Relaxed crystal structures

Pd12Cu3Ge4 (I-43d), relaxed in r2SCAN:
{"group": "I-43d", "cell": {"a": 10.315}, "sites": [["Cu", "12a", 0.375, 0, 0.25], ["Ge", "16c", 0.2031, 0.2031, 0.2031], ["Pd", "48e", 0.1225, 0.1566, 0.952]]}

Pd12Cu3Sn4 (I-43d), relaxed in r2SCAN:
{"group": "I-43d", "cell": {"a": 10.604}, "sites": [["Cu", "12a", 0.375, 0, 0.25], ["Sn", "16c", 0.207, 0.207, 0.207], ["Pd", "48e", 0.1146, 0.1692, 0.9607]]}

Pd12Cu3Sn4 (P63/m), relaxed in r2SCAN:
{"group": "P6_3/m", "cell": {"a": 12.259, "c": 4.496}, "sites": [["Sn", "2c", "1/3", "2/3", 0.25], ["Sn", "6h", 0.9526, 0.2419, 0.25], ["Cu", "6h", 0.4878, 0.5549, 0.25], ["Pd", "6h", 0.5871, 0.8063, 0.25], ["Pd", "6h", 0.6406, 0.4561, 0.25], ["Pd", "6h", 0.1187, 0.1463, 0.25], ["Pd", "6h", 0.3845, 0.3108, 0.25]]}

Pd12Cu3Sb4 (P63/m), relaxed in r2SCAN:
{"group": "P6_3/m", "cell": {"a": 12.607, "c": 4.356}, "sites": [["Sb", "2c", "1/3", "2/3", 0.25], ["Sb", "6h", 0.9287, 0.2353, 0.25], ["Cu", "6h", 0.4959, 0.5537, 0.25], ["Pd", "6h", 0.5717, 0.7893, 0.25], ["Pd", "6h", 0.6233, 0.4412, 0.25], ["Pd", "6h", 0.0919, 0.1603, 0.25], ["Pd", "6h", 0.3636, 0.3105, 0.25]]}

Pt4Cu3Au12 (R3), relaxed in r2SCAN:
{"group": "R3", "cell": {"a": 12.373, "c": 6.956}, "sites": [["Pt", "3a", 0, 0, 0], ["Pt", "9b", 0.6336, 0.5841, -0.0132], ["Cu", "9b", 0.1628, 0.9, -0.0131], ["Au", "9b", 0.261, 0.1536, -0.0138], ["Au", "9b", 0.3138, 0.7929, -0.0105], ["Au", "9b", 0.7867, 0.4766, -0.0014], ["Au", "9b", 0.0513, 0.6287, -0.0277]]}

Pt4Cu3Au12 (P63/m), relaxed in r2SCAN:
{"group": "P6_3/m", "cell": {"a": 12.288, "c": 4.715}, "sites": [["Pt", "2c", "1/3", "2/3", 0.25], ["Pt", "6h", 0.9634, 0.2519, 0.25], ["Cu", "6h", 0.4904, 0.5644, 0.25], ["Au", "6h", 0.5908, 0.8168, 0.25], ["Au", "6h", 0.643, 0.4555, 0.25], ["Au", "6h", 0.1237, 0.1448, 0.25], ["Au", "6h", 0.3872, 0.3085, 0.25]]}

Pd12Cu3Sb4 (I-43d), relaxed in r2SCAN:
{"group": "I-43d", "cell": {"a": 10.627}, "sites": [["Cu", "12a", 0.375, 0, 0.25], ["Sb", "16c", 0.2091, 0.2091, 0.2091], ["Pd", "48e", 0.1164, 0.1703, 0.9616]]}

Pd12Cu3Sb4 (P63/m), relaxed in r2SCAN:
{"group": "P6_3/m", "cell": {"a": 12.332, "c": 4.528}, "sites": [["Sb", "2c", "1/3", "2/3", 0.25], ["Sb", "6h", 0.971, 0.2654, 0.25], ["Pd", "6h", 0.4838, 0.5608, 0.25], ["Pd", "6h", 0.6131, 0.8329, 0.25], ["Pd", "6h", 0.6593, 0.4608, 0.25], ["Pd", "6h", 0.1484, 0.126, 0.25], ["Cu", "6h", 0.4051, 0.3153, 0.25]]}
